Relaxed structures: Fm-3m PbTe(100) on I4/mmm Rb2CaH4(001)

1 cell of PbTe(100) on 1 of Rb2CaH4(001), with [01-1] along [010]; the film is strained by −3.1% and −3.1% in the plane and +0.2% along its normal. The learned potential PET-MAD placed the film on the substrate, for up to three pairs of terminations. DFT then relaxed up to 6 Å on each side of the interface, with the rest of the substrate held and the rest of the film rigid, and the same atoms of each slab alone.

The strained slab of Fm-3m PbTe(100) alone (7 Pb and 7 Te atoms), relaxed in r2SCAN+rVV10:
14
Lattice="4.459 0 0 0 4.459 0 0 0 33.6" pbc="T T F"
Te 2.222 2.194 6.973
Pb 4.451 4.423 7.224
Pb 2.222 2.195 10.136
Te 4.451 4.425 10.294
Te 2.223 2.192 13.536
Pb 4.452 4.422 13.536
Pb 2.223 2.192 16.797
Te 4.452 4.422 16.797
Te 2.223 2.192 20.058
Pb 4.452 4.422 20.058
Te 4.447 4.421 23.312
Pb 2.219 2.195 23.46
Pb 4.455 4.424 26.412
Te 2.225 2.19 26.627
